Relaxed structures from a DFT study of interstitial H at the C core of the basal 90° Shockley partial in SiC (P63mc)

They can include metastable forms and reference structures, such as a clean host or a free molecule. Learned potentials proposed many of the starting structures, and made any amorphous part.

The defect in the dipole's cell (C448HSi448, charge +3), relaxed in r2SCAN:
897
Lattice="19.5527 -20.1928 -1.5565 17.7566 20.1928 1.5522 0 0 12.3107" pbc="T T T"
Si 8.985 -2.395 -0.172
C 8.894 -5.504 -0.06
C 17.568 -17.964 -0.017
Si 19.362 -17.336 -0.013
C 19.448 -15.447 -0.015
Si 15.938 -14.789 -0.014
Si 21.237 -14.818 -0.015
C 15.968 -12.904 -0.013
C 21.28 -12.92 -0.016
Si 14.206 -12.271 -0.012
Si 19.509 -12.284 -0.014
Si 24.851 -12.311 -0.021
C 14.205 -10.401 -0.012
C 19.52 -10.395 -0.012
C 24.865 -10.401 -0.015
Si 12.431 -9.789 -0.013
Si 17.742 -9.764 -0.011
Si 23.083 -9.758 -0.013
Si 28.433 -9.768 -0.017
C 12.415 -7.918 -0.017
C 17.722 -7.872 -0.009
C 23.076 -7.846 -0.009
C 28.441 -7.837 -0.01
Si 8.886 -7.354 -0.033
Si 14.174 -7.283 -0.01
Si 19.491 -7.242 -0.008
Si 24.857 -7.206 -0.009
Si 30.234 -7.215 -0.018
C 14.135 -5.406 -0.005
C 19.44 -5.351 -0.005
C 24.831 -5.29 -0.004
C 30.259 -5.292 -0.022
Si 10.652 -4.891 -0.014
Si 5.412 -4.808 -0.016
Si 15.88 -4.749 -0.003
Si 21.203 -4.71 -0.007
Si 32.08 -4.698 -0.013
Si 26.619 -4.633 0.026
C 10.662 -3.06 -0.001
C 5.494 -2.901 -0.01
C 15.782 -2.857 0.005
C 21.093 -2.812 -0.009
C 32.157 -2.787 -0.018
Si 3.777 -2.253 -0.001
Si 13.997 -2.256 0.008
Si 19.27 -2.2 -0.002
Si 24.655 -2.133 0.012
Si 30.373 -2.124 -0.03
C 13.794 -0.368 0.032
C 3.977 -0.34 0.035
C 19.066 -0.313 0.002
C 35.991 -0.304 -0.007
C 26.569 -2.69 0.081
Si 12.002 0.225 0.076
Si 27.197 0.551 0.332
H 7.021 0.127 1.078
Si 9.446 0.181 1.245
C 8.097 -3.037 1.381
Si 25.056 0.54 1.434
C 8.953 2.071 1.423
C 20.221 -17.978 1.528
Si 22.027 -17.354 1.534
C 22.113 -15.464 1.524
C 16.8 -15.431 1.524
Si 18.58 -14.803 1.524
Si 23.914 -14.846 1.52
C 13.324 -12.882 1.527
C 18.62 -12.911 1.524
C 23.951 -12.939 1.519
Si 16.855 -12.277 1.525
Si 22.176 -12.293 1.523
C 11.549 -10.409 1.527
C 16.86 -10.397 1.527
C 22.19 -10.394 1.525
C 27.539 -10.413 1.521
Si 9.774 -9.805 1.524
Si 15.085 -9.774 1.528
Si 20.408 -9.761 1.527
Si 25.76 -9.759 1.524
C 9.767 -7.942 1.513
C 15.065 -7.893 1.528
C 20.392 -7.862 1.53
C 25.762 -7.836 1.529
Si 11.534 -7.328 1.528
Si 16.826 -7.256 1.531
Si 22.167 -7.229 1.53
Si 27.548 -7.199 1.533
C 11.516 -5.469 1.533
C 6.262 -5.449 1.518
C 16.777 -5.371 1.535
C 22.121 -5.331 1.532
C 27.556 -5.273 1.543
Si 8.042 -4.885 1.465
Si 13.25 -4.791 1.534
Si 18.53 -4.727 1.534
Si 23.893 -4.684 1.533
Si 29.381 -4.669 1.531
C 2.888 -2.861 1.537
C 13.18 -2.9 1.547
C 18.42 -2.832 1.538
C 23.784 -2.784 1.534
C 29.448 -2.763 1.531
Si 6.408 -2.37 1.532
Si 11.412 -2.322 1.536
Si 16.616 -2.218 1.546
Si 21.943 -2.181 1.534
Si 33.109 -2.181 1.526
C 1.333 -0.314 1.546
C 21.707 -0.294 1.531
C 33.339 -0.283 1.507
Si 19.897 0.331 1.542
Si 35.152 0.341 1.527
Si 29.928 0.408 1.511
C 3.337 2.198 1.543
C 19.73 2.221 1.544
Si 10.753 2.75 1.522
Si 5.156 2.806 1.55
Si 16.157 2.822 1.55
Si 21.467 2.873 1.542
Si 31.858 2.903 1.54
C 5.242 4.696 1.531
C 10.683 4.651 1.533
C 16.069 4.712 1.545
C 21.398 4.752 1.546
C 31.918 4.781 1.541
Si 7.054 5.304 1.511
Si 12.469 5.311 1.542
Si 17.838 5.358 1.544
Si 23.144 5.411 1.55
Si 28.426 5.466 1.546
C 7.075 7.224 1.526
C 12.442 7.222 1.542
C 17.799 7.252 1.544
C 23.119 7.286 1.546
C 28.425 7.324 1.542
Si 10.654 7.849 1.538
Si 16.012 7.87 1.544
Si 21.341 7.892 1.544
Si 26.651 7.922 1.547
C 10.657 9.768 1.541
C 16.007 9.765 1.544
C 21.33 9.769 1.543
C 26.644 9.779 1.539
Si 14.229 10.399 1.543
Si 19.558 10.399 1.543
Si 24.867 10.387 1.54
C 14.251 12.309 1.545
C 19.573 12.292 1.543
C 24.867 12.255 1.536
Si 16.04 12.927 1.545
Si 21.349 12.902 1.541
C 16.093 14.825 1.547
C 21.391 14.79 1.542
Si 17.889 15.449 1.547
Si 16.247 17.991 1.549
Si 27.654 -2.115 1.593
C 11.184 -0.43 1.604
C 16.401 -0.332 1.564
Si 3.128 0.317 1.574
Si 14.577 0.284 1.59
C 14.386 2.176 1.555
C 30.081 2.29 1.552
C 24.918 2.38 1.552
Si 26.664 3.004 1.593
C 26.665 4.848 1.569
C 17.998 17.35 1.552
C 28.149 -0.246 1.696
C 6.896 -0.564 1.942
C 8.376 -0.576 2.58
Si 8.85 -2.396 2.939
Si 8.887 -7.342 3.05
C 8.886 -5.483 3.029
Si 24.684 -2.133 3.045
C 30.776 -0.253 3.017
C 24.412 -0.244 3.006
Si 7.945 2.719 2.983
C 7.953 4.637 3.029
C 17.564 -17.963 3.061
Si 19.358 -17.335 3.064
C 19.446 -15.446 3.062
Si 15.947 -14.777 3.064
Si 21.235 -14.817 3.061
C 15.974 -12.897 3.065
C 21.279 -12.918 3.061
Si 14.208 -12.273 3.067
Si 19.508 -12.284 3.064
Si 24.854 -12.312 3.056
C 14.207 -10.404 3.067
C 19.519 -10.395 3.066
C 24.866 -10.401 3.062
Si 12.433 -9.794 3.066
Si 17.741 -9.765 3.067
Si 23.083 -9.758 3.064
Si 28.433 -9.767 3.063
C 12.421 -7.928 3.063
C 17.721 -7.873 3.069
C 23.077 -7.846 3.068
C 28.441 -7.836 3.072
Si 14.176 -7.284 3.066
Si 19.49 -7.242 3.07
Si 24.858 -7.207 3.068
Si 30.234 -7.215 3.074
C 14.138 -5.408 3.069
C 19.438 -5.352 3.073
C 24.833 -5.292 3.069
C 30.26 -5.293 3.082
Si 5.416 -4.813 3.067
Si 10.633 -4.845 3.058
Si 15.879 -4.747 3.075
Si 21.201 -4.711 3.072
Si 32.084 -4.704 3.072
Si 26.621 -4.635 3.072
C 10.604 -2.957 3.07
C 5.51 -2.925 3.072
C 15.779 -2.854 3.083
C 21.089 -2.815 3.073
C 32.172 -2.801 3.076
C 26.574 -2.693 3.07
Si 13.989 -2.251 3.093
Si 3.792 -2.245 3.076
Si 19.269 -2.201 3.078
Si 30.399 -2.131 3.069
C 13.71 -0.368 3.15
C 3.986 -0.344 3.093
C 19.062 -0.315 3.078
C 35.99 -0.302 3.072
Si 0.493 0.325 3.091
Si 17.253 0.313 3.092
Si 22.546 0.366 3.054
Si 32.552 0.373 3.055
C 6.064 2.137 3.058
C 11.663 2.114 3.093
C 17.075 2.204 3.086
C 22.358 2.249 3.082
C 32.7 2.258 3.075
C 27.525 2.374 3.14
Si 13.457 2.781 3.095
Si 18.827 2.847 3.082
Si 24.068 2.939 3.102
Si 34.481 2.878 3.074
Si 29.277 3.005 3.086
C 13.377 4.678 3.083
C 18.743 4.732 3.082
C 24.032 4.803 3.098
C 29.297 4.849 3.08
Si 9.76 5.276 3.068
Si 15.158 5.335 3.084
Si 20.499 5.379 3.083
Si 31.069 5.442 3.079
Si 25.781 5.453 3.103
C 9.757 7.204 3.076
C 15.122 7.238 3.083
C 20.464 7.265 3.083
C 25.77 7.314 3.089
Si 7.978 7.859 3.069
Si 13.333 7.858 3.082
Si 18.682 7.881 3.082
Si 23.993 7.909 3.085
Si 29.31 7.924 3.082
C 13.332 9.765 3.082
C 18.673 9.768 3.082
C 23.984 9.774 3.08
Si 11.553 10.413 3.081
Si 16.898 10.399 3.082
Si 22.211 10.395 3.081
C 11.568 12.34 3.084
C 16.919 12.3 3.083
C 22.219 12.276 3.08
Si 13.366 12.946 3.083
Si 18.7 12.919 3.083
Si 23.993 12.871 3.075
C 18.753 14.813 3.084
C 13.409 14.851 3.084
Si 20.539 15.429 3.083
Si 15.219 15.464 3.085
C 15.32 17.367 3.086
Si 18.904 17.98 3.092
Si 11.835 0.215 3.203
Si 5.776 0.262 3.196
Si 27.849 0.574 3.413
Si 8.375 0.209 4.348
C 8.068 -3.015 4.515
Si 29.988 0.544 4.5
C 8.799 2.079 4.514
C 20.219 -17.976 4.599
Si 22.027 -17.352 4.6
C 22.112 -15.461 4.597
C 16.799 -15.433 4.602
Si 18.579 -14.803 4.602
Si 23.913 -14.843 4.591
C 13.322 -12.888 4.606
C 18.62 -12.911 4.603
C 23.95 -12.936 4.594
Si 16.855 -12.277 4.605
Si 22.175 -12.292 4.599
C 11.55 -10.41 4.604
C 16.859 -10.396 4.606
C 22.19 -10.393 4.603
C 27.538 -10.413 4.599
Si 9.774 -9.807 4.6
Si 15.085 -9.773 4.606
Si 20.408 -9.76 4.605
Si 25.76 -9.758 4.601
C 9.769 -7.946 4.588
C 15.064 -7.891 4.607
C 20.394 -7.859 4.608
C 25.76 -7.833 4.607
Si 11.533 -7.327 4.595
Si 16.826 -7.256 4.609
Si 22.17 -7.226 4.607
Si 27.543 -7.19 4.611
C 6.26 -5.459 4.599
C 11.515 -5.464 4.592
C 16.776 -5.371 4.613
C 22.128 -5.326 4.609
C 27.534 -5.25 4.622
Si 8.028 -4.875 4.567
Si 13.256 -4.801 4.61
Si 18.529 -4.727 4.613
Si 23.904 -4.677 4.607
Si 29.337 -4.621 4.608
C 2.893 -2.86 4.614
C 13.194 -2.92 4.623
C 18.419 -2.833 4.616
C 23.817 -2.767 4.601
C 29.333 -2.638 4.604
Si 11.429 -2.373 4.641
Si 6.39 -2.3 4.619
Si 16.618 -2.218 4.622
Si 21.955 -2.18 4.607
Si 33.121 -2.181 4.606
C 1.355 -0.315 4.632
C 16.416 -0.332 4.63
C 21.713 -0.294 4.59
C 33.343 -0.284 4.602
Si 14.604 0.286 4.649
Si 19.896 0.332 4.61
Si 35.151 0.341 4.611
Si 25.114 0.399 4.591
C 3.361 2.191 4.626
C 14.402 2.179 4.628
C 19.726 2.221 4.62
C 24.959 2.287 4.629
C 30.13 2.385 4.619
Si 10.69 2.685 4.607
Si 5.195 2.792 4.626
Si 16.164 2.826 4.625
Si 21.462 2.872 4.619
Si 31.89 2.943 4.616
C 10.655 4.617 4.614
C 5.252 4.69 4.612
C 16.074 4.714 4.622
C 21.396 4.753 4.622
C 26.663 4.836 4.644
C 31.935 4.808 4.617
Si 7.063 5.295 4.589
Si 12.454 5.295 4.619
Si 17.84 5.359 4.621
Si 23.139 5.422 4.626
Si 28.425 5.455 4.628
C 7.078 7.22 4.604
C 12.436 7.214 4.619
C 17.8 7.253 4.621
C 23.116 7.292 4.624
C 28.426 7.317 4.622
Si 10.653 7.851 4.615
Si 16.014 7.871 4.621
Si 21.339 7.895 4.622
Si 26.651 7.92 4.625
C 10.657 9.769 4.618
C 16.007 9.766 4.621
C 21.328 9.771 4.62
C 26.644 9.777 4.617
Si 14.23 10.402 4.62
Si 19.557 10.399 4.621
Si 24.869 10.388 4.618
C 14.251 12.311 4.622
C 19.573 12.291 4.621
C 24.869 12.258 4.613
Si 16.04 12.928 4.622
Si 21.348 12.902 4.62
C 16.093 14.826 4.623
C 21.393 14.788 4.62
Si 17.89 15.45 4.624
C 17.999 17.352 4.628
Si 16.247 17.992 4.627
Si 27.389 -2.086 4.661
C 6.61 -0.399 4.713
Si 3.177 0.302 4.658
Si 26.664 2.985 4.667
C 26.895 -0.238 4.762
C 11.033 -0.543 4.854
C 9.497 -0.561 5.56
Si 8.986 -2.393 5.99
C 17.567 -17.964 6.137
Si 19.36 -17.335 6.137
C 19.447 -15.447 6.139
Si 15.937 -14.789 6.141
Si 21.235 -14.816 6.136
C 15.968 -12.904 6.143
C 21.28 -12.918 6.138
Si 14.206 -12.271 6.143
Si 19.509 -12.284 6.141
Si 24.851 -12.308 6.132
C 14.205 -10.401 6.144
C 19.52 -10.394 6.143
C 24.864 -10.399 6.139
Si 12.431 -9.789 6.144
Si 17.742 -9.763 6.145
Si 23.083 -9.756 6.142
Si 28.433 -9.767 6.139
C 12.415 -7.918 6.141
C 17.722 -7.872 6.147
C 23.076 -7.846 6.146
C 28.441 -7.836 6.145
Si 8.886 -7.355 6.125
Si 14.174 -7.283 6.147
Si 19.49 -7.241 6.147
Si 24.857 -7.206 6.146
Si 30.234 -7.215 6.138
C 8.895 -5.507 6.101
C 30.259 -5.292 6.133
Si 10.652 -4.893 6.144
Si 5.41 -4.813 6.136
Si 21.203 -4.71 6.148
Si 32.079 -4.698 6.142
C 5.491 -2.924 6.138
C 21.093 -2.812 6.147
C 32.157 -2.787 6.136
Si 30.373 -2.124 6.126
C 24.274 -0.261 6.109
C 35.994 -0.304 6.145
C 30.637 -0.225 6.081
Si 22.498 0.362 6.138
Si 32.5 0.376 6.125
C 11.692 2.118 6.15
Si 7.955 2.726 6.097
C 7.956 4.644 6.128
Si 9.761 5.282 6.147
Si 7.978 7.861 6.146
C 14.136 -5.407 6.153
C 19.44 -5.35 6.15
C 24.831 -5.29 6.152
Si 15.88 -4.749 6.154
Si 26.619 -4.633 6.182
C 10.662 -3.062 6.159
C 15.783 -2.857 6.162
C 26.569 -2.689 6.236
Si 13.998 -2.256 6.168
Si 3.79 -2.238 6.161
Si 19.27 -2.2 6.154
Si 24.655 -2.133 6.167
C 13.794 -0.368 6.192
C 4.051 -0.343 6.217
C 19.065 -0.313 6.157
Si 12.001 0.226 6.24
Si 0.489 0.326 6.158
Si 17.246 0.312 6.171
C 6.095 2.144 6.179
C 17.073 2.204 6.166
C 22.352 2.249 6.155
C 32.691 2.257 6.152
C 27.514 2.357 6.216
Si 13.47 2.794 6.159
Si 18.826 2.845 6.162
Si 24.065 2.941 6.151
Si 34.477 2.875 6.153
Si 29.269 2.961 6.174
C 13.383 4.687 6.159
C 18.743 4.73 6.161
C 24.031 4.803 6.159
C 29.292 4.823 6.166
Si 15.161 5.339 6.159
Si 20.499 5.378 6.161
Si 31.063 5.433 6.158
Si 25.781 5.451 6.177
C 9.758 7.208 6.153
C 15.124 7.24 6.159
C 20.464 7.265 6.161
C 25.77 7.312 6.166
Si 13.335 7.857 6.157
Si 18.682 7.881 6.16
Si 23.993 7.909 6.163
Si 29.311 7.925 6.159
C 13.334 9.764 6.158
C 18.673 9.768 6.16
C 23.984 9.773 6.157
Si 11.555 10.409 6.158
Si 16.898 10.399 6.16
Si 22.211 10.394 6.158
C 11.573 12.329 6.162
C 16.918 12.3 6.161
C 22.218 12.274 6.157
Si 13.368 12.943 6.162
Si 18.7 12.919 6.16
Si 23.992 12.867 6.154
C 13.415 14.847 6.165
C 18.753 14.813 6.161
Si 20.54 15.432 6.161
Si 15.222 15.462 6.163
C 15.327 17.365 6.165
Si 18.911 17.98 6.169
Si 5.932 0.249 6.283
Si 27.195 0.551 6.49
Si 9.422 0.202 7.379
C 8.074 -3.029 7.53
Si 8.033 -4.88 7.619
Si 25.057 0.54 7.588
C 8.968 2.094 7.576
C 20.216 -17.978 7.678
Si 22.019 -17.349 7.67
C 22.111 -15.46 7.676
C 16.801 -15.431 7.679
Si 18.58 -14.803 7.678
Si 23.909 -14.837 7.664
C 13.324 -12.882 7.682
C 18.62 -12.911 7.68
C 23.949 -12.934 7.673
Si 16.855 -12.277 7.68
Si 22.174 -12.291 7.677
C 11.549 -10.41 7.683
C 16.86 -10.397 7.682
C 22.189 -10.393 7.681
C 27.539 -10.412 7.677
Si 9.774 -9.805 7.681
Si 15.085 -9.774 7.683
Si 20.407 -9.76 7.683
Si 25.76 -9.759 7.679
C 9.767 -7.942 7.671
C 15.066 -7.893 7.684
C 20.392 -7.861 7.686
C 25.762 -7.835 7.684
Si 11.533 -7.326 7.686
Si 16.826 -7.256 7.686
Si 22.167 -7.229 7.685
Si 27.548 -7.198 7.688
C 6.258 -5.454 7.673
C 11.514 -5.466 7.692
C 16.777 -5.371 7.691
C 22.122 -5.331 7.688
C 27.556 -5.273 7.699
Si 13.248 -4.789 7.691
Si 18.53 -4.727 7.69
Si 23.893 -4.684 7.688
Si 29.381 -4.669 7.686
C 2.882 -2.869 7.689
C 13.175 -2.898 7.705
C 18.421 -2.832 7.694
C 23.784 -2.784 7.689
C 29.449 -2.763 7.686
Si 6.376 -2.362 7.681
Si 11.406 -2.314 7.693
Si 16.617 -2.217 7.703
Si 21.943 -2.181 7.689
Si 33.109 -2.182 7.68
Si 27.654 -2.115 7.748
C 1.33 -0.315 7.696
C 16.402 -0.331 7.72
C 21.707 -0.294 7.687
C 33.337 -0.284 7.66
Si 3.135 0.308 7.702
Si 14.578 0.285 7.747
Si 19.897 0.331 7.698
Si 35.15 0.341 7.677
Si 29.928 0.407 7.666
C 3.342 2.198 7.695
C 14.387 2.177 7.711
C 19.73 2.222 7.7
C 30.081 2.29 7.708
C 24.918 2.381 7.707
Si 5.171 2.809 7.683
Si 10.757 2.758 7.676
Si 16.157 2.823 7.705
Si 21.467 2.873 7.698
Si 31.858 2.903 7.695
Si 26.663 3.004 7.749
C 5.242 4.703 7.685
C 10.688 4.658 7.689
C 16.07 4.713 7.7
C 21.398 4.752 7.701
C 26.665 4.848 7.724
C 31.918 4.781 7.696
Si 7.054 5.311 7.662
Si 12.472 5.315 7.697
Si 17.838 5.358 7.699
Si 23.144 5.411 7.705
Si 28.426 5.466 7.701
C 7.075 7.229 7.682
C 12.444 7.225 7.697
C 17.799 7.252 7.699
C 23.12 7.286 7.702
C 28.426 7.324 7.697
Si 10.655 7.851 7.693
Si 16.013 7.87 7.699
Si 21.341 7.892 7.7
Si 26.651 7.921 7.703
C 10.657 9.769 7.697
C 16.007 9.765 7.699
C 21.329 9.768 7.698
C 26.644 9.778 7.695
Si 14.229 10.4 7.699
Si 19.557 10.398 7.698
Si 24.867 10.386 7.696
C 14.25 12.309 7.701
C 19.572 12.29 7.699
C 24.867 12.253 7.692
Si 16.04 12.927 7.7
Si 21.347 12.9 7.696
C 16.093 14.825 7.702
C 21.389 14.784 7.696
Si 17.889 15.449 7.701
C 17.999 17.349 7.704
Si 16.249 17.992 7.703
C 11.168 -0.423 7.765
C 6.754 -0.524 7.908
C 28.15 -0.246 7.852
C 8.281 -0.527 8.641
Si 8.813 -2.361 9.07
Si 7.943 2.724 9.123
C 17.564 -17.964 9.217
Si 19.357 -17.335 9.217
C 19.446 -15.446 9.217
Si 15.947 -14.777 9.22
Si 21.234 -14.816 9.215
C 15.974 -12.897 9.221
C 21.279 -12.918 9.216
Si 14.208 -12.273 9.222
Si 19.508 -12.284 9.219
Si 24.853 -12.311 9.211
C 14.207 -10.404 9.223
C 19.519 -10.395 9.222
C 24.866 -10.401 9.218
Si 12.433 -9.793 9.221
Si 17.741 -9.765 9.222
Si 23.083 -9.758 9.22
Si 28.433 -9.767 9.219
C 12.421 -7.927 9.218
C 17.722 -7.874 9.225
C 23.077 -7.847 9.223
C 28.441 -7.836 9.228
Si 8.885 -7.339 9.205
Si 14.177 -7.283 9.222
Si 19.49 -7.242 9.225
Si 24.858 -7.207 9.223
Si 30.234 -7.215 9.229
C 8.881 -5.478 9.182
C 14.138 -5.407 9.225
C 19.439 -5.352 9.228
C 24.833 -5.292 9.224
C 30.26 -5.293 9.237
Si 5.407 -4.82 9.219
Si 10.623 -4.834 9.211
Si 15.879 -4.747 9.23
Si 21.202 -4.711 9.227
Si 32.084 -4.704 9.228
Si 26.621 -4.635 9.227
C 5.489 -2.938 9.226
C 10.578 -2.938 9.221
C 15.778 -2.853 9.239
C 21.089 -2.815 9.229
C 32.172 -2.801 9.232
C 26.574 -2.693 9.226
Si 3.777 -2.251 9.224
Si 13.987 -2.249 9.248
Si 19.27 -2.201 9.233
Si 24.684 -2.133 9.2
Si 30.399 -2.13 9.224
C 3.956 -0.346 9.246
C 19.063 -0.315 9.233
C 30.777 -0.253 9.173
C 35.982 -0.302 9.224
C 24.413 -0.244 9.161
Si 0.479 0.326 9.23
Si 5.749 0.252 9.249
Si 17.255 0.313 9.247
Si 22.546 0.366 9.209
Si 32.552 0.372 9.21
C 6.056 2.138 9.209
C 11.666 2.119 9.248
C 17.076 2.205 9.242
C 22.358 2.249 9.237
C 32.7 2.257 9.23
Si 18.827 2.847 9.237
Si 34.481 2.877 9.228
Si 29.278 3.005 9.241
C 7.95 4.641 9.181
C 13.378 4.68 9.239
C 18.743 4.732 9.238
C 29.297 4.849 9.236
Si 9.76 5.278 9.221
Si 15.158 5.336 9.24
Si 20.499 5.379 9.238
Si 31.069 5.441 9.235
C 9.757 7.205 9.231
C 15.123 7.239 9.238
C 20.464 7.265 9.238
C 25.77 7.313 9.245
Si 7.978 7.861 9.224
Si 13.333 7.858 9.238
Si 18.682 7.881 9.238
Si 23.993 7.909 9.241
Si 29.31 7.924 9.237
C 13.332 9.766 9.238
C 18.672 9.767 9.237
C 23.984 9.773 9.236
Si 11.553 10.413 9.236
Si 16.898 10.399 9.238
Si 22.211 10.393 9.236
C 11.568 12.34 9.239
C 16.918 12.299 9.239
C 22.217 12.274 9.235
Si 13.366 12.945 9.238
Si 18.699 12.917 9.238
Si 23.991 12.869 9.23
C 18.751 14.81 9.239
C 13.408 14.85 9.239
Si 20.536 15.426 9.236
Si 15.219 15.463 9.24
C 15.32 17.366 9.24
Si 18.904 17.978 9.243
C 13.709 -0.366 9.305
C 27.525 2.374 9.296
Si 13.459 2.783 9.25
Si 24.068 2.939 9.257
C 24.032 4.803 9.254
Si 25.781 5.453 9.259
Si 11.831 0.219 9.355
Si 27.85 0.573 9.569
Si 8.35 0.22 10.455
C 9.768 -7.944 10.742
Si 11.532 -7.323 10.748
C 11.512 -5.459 10.742
Si 8.024 -4.868 10.717
C 8.055 -2.998 10.663
C 21.714 -0.294 10.745
Si 25.114 0.399 10.745
Si 29.989 0.544 10.655
C 8.79 2.078 10.659
Si 5.167 2.825 10.735
Si 7.063 5.296 10.741
C 20.217 -17.977 10.756
Si 22.019 -17.349 10.758
C 22.111 -15.462 10.753
C 16.799 -15.433 10.758
Si 18.58 -14.804 10.758
Si 23.91 -14.842 10.75
C 13.321 -12.888 10.761
C 18.62 -12.912 10.759
C 23.95 -12.937 10.75
Si 16.855 -12.277 10.76
Si 22.175 -12.292 10.755
C 11.55 -10.41 10.759
C 16.859 -10.397 10.762
C 22.19 -10.394 10.758
C 27.538 -10.415 10.754
Si 9.774 -9.806 10.755
Si 15.085 -9.773 10.761
Si 20.408 -9.76 10.76
Si 25.76 -9.759 10.757
C 15.065 -7.891 10.762
C 20.394 -7.86 10.763
C 25.76 -7.834 10.762
Si 16.826 -7.256 10.764
Si 22.17 -7.226 10.763
Si 27.543 -7.19 10.766
C 6.257 -5.454 10.756
C 16.776 -5.371 10.768
C 22.128 -5.326 10.765
C 27.534 -5.25 10.777
Si 13.254 -4.799 10.763
Si 18.529 -4.727 10.768
Si 23.904 -4.677 10.763
Si 29.337 -4.621 10.763
C 2.884 -2.862 10.768
C 13.187 -2.918 10.775
C 18.419 -2.833 10.771
C 23.817 -2.767 10.757
C 29.333 -2.637 10.759
Si 11.421 -2.367 10.789
Si 6.368 -2.313 10.757
Si 16.618 -2.218 10.777
Si 21.955 -2.18 10.762
Si 33.12 -2.181 10.762
Si 27.389 -2.086 10.816
C 6.576 -0.405 10.808
C 1.323 -0.317 10.781
C 16.416 -0.331 10.784
C 33.343 -0.285 10.758
Si 3.109 0.312 10.764
Si 14.605 0.287 10.802
Si 19.897 0.332 10.766
Si 35.15 0.341 10.767
C 3.343 2.196 10.771
C 14.402 2.18 10.784
C 19.726 2.221 10.776
C 24.959 2.287 10.784
C 30.131 2.385 10.775
Si 10.692 2.685 10.759
Si 16.165 2.826 10.78
Si 21.462 2.872 10.774
Si 31.891 2.943 10.772
Si 26.664 2.985 10.822
C 10.653 4.616 10.768
C 5.245 4.704 10.761
C 16.074 4.714 10.777
C 21.396 4.753 10.777
C 26.663 4.836 10.8
C 31.935 4.808 10.772
Si 12.454 5.294 10.774
Si 17.84 5.359 10.777
Si 23.139 5.422 10.782
Si 28.425 5.455 10.784
C 7.078 7.218 10.76
C 12.435 7.213 10.774
C 17.8 7.253 10.777
C 23.116 7.292 10.779
C 28.425 7.317 10.778
Si 10.652 7.85 10.771
Si 16.014 7.87 10.776
Si 21.339 7.895 10.777
Si 26.651 7.92 10.781
C 10.657 9.769 10.774
C 16.007 9.766 10.776
C 21.328 9.77 10.776
C 26.643 9.777 10.772
Si 14.23 10.401 10.776
Si 19.556 10.398 10.776
Si 24.868 10.389 10.773
C 14.25 12.311 10.777
C 19.571 12.289 10.776
C 24.868 12.259 10.769
Si 16.039 12.928 10.777
Si 21.346 12.898 10.774
C 16.092 14.826 10.778
C 21.387 14.782 10.774
Si 17.888 15.448 10.778
C 17.996 17.35 10.781
Si 16.244 17.991 10.78
C 26.895 -0.239 10.917
C 11.023 -0.537 11.004
C 9.471 -0.559 11.696
Si 5.654 0.379 12.104
C 30.638 -0.225 12.237
Si 7.96 2.716 12.242
C 24.275 -0.261 12.265
Si 0.481 0.328 12.319
Si 17.247 0.312 12.326
Si 22.498 0.363 12.294
Si 32.501 0.376 12.281
C 11.689 2.116 12.304
C 6.055 2.16 12.314
C 17.073 2.204 12.322
C 22.352 2.249 12.311
C 32.692 2.257 12.308
Si 13.469 2.793 12.314
Si 18.826 2.845 12.317
Si 24.066 2.941 12.306
Si 34.478 2.874 12.31
Si 29.27 2.962 12.329
C 7.949 4.632 12.282
C 13.382 4.686 12.314
C 18.743 4.73 12.316
C 24.031 4.803 12.315
C 29.292 4.823 12.321
Si 9.759 5.277 12.302
Si 15.161 5.338 12.314
Si 20.499 5.378 12.317
Si 31.063 5.433 12.313
Si 25.781 5.451 12.332
C 9.756 7.204 12.308
C 15.124 7.239 12.314
C 20.464 7.265 12.316
C 25.77 7.312 12.321
Si 7.977 7.859 12.302
Si 13.334 7.856 12.312
Si 18.682 7.881 12.316
Si 23.993 7.909 12.318
Si 29.311 7.925 12.314
C 13.333 9.763 12.313
C 18.672 9.768 12.316
C 23.984 9.773 12.313
Si 11.555 10.408 12.314
Si 16.898 10.399 12.316
Si 22.211 10.394 12.314
C 11.573 12.329 12.317
C 16.918 12.299 12.316
C 22.218 12.275 12.313
Si 13.368 12.943 12.318
Si 18.699 12.918 12.315
Si 23.992 12.869 12.31
C 13.414 14.847 12.32
C 18.751 14.812 12.317
Si 20.536 15.427 12.314
Si 15.222 15.462 12.319
C 15.327 17.365 12.321
Si 18.9 17.975 12.322
C 27.514 2.357 12.372
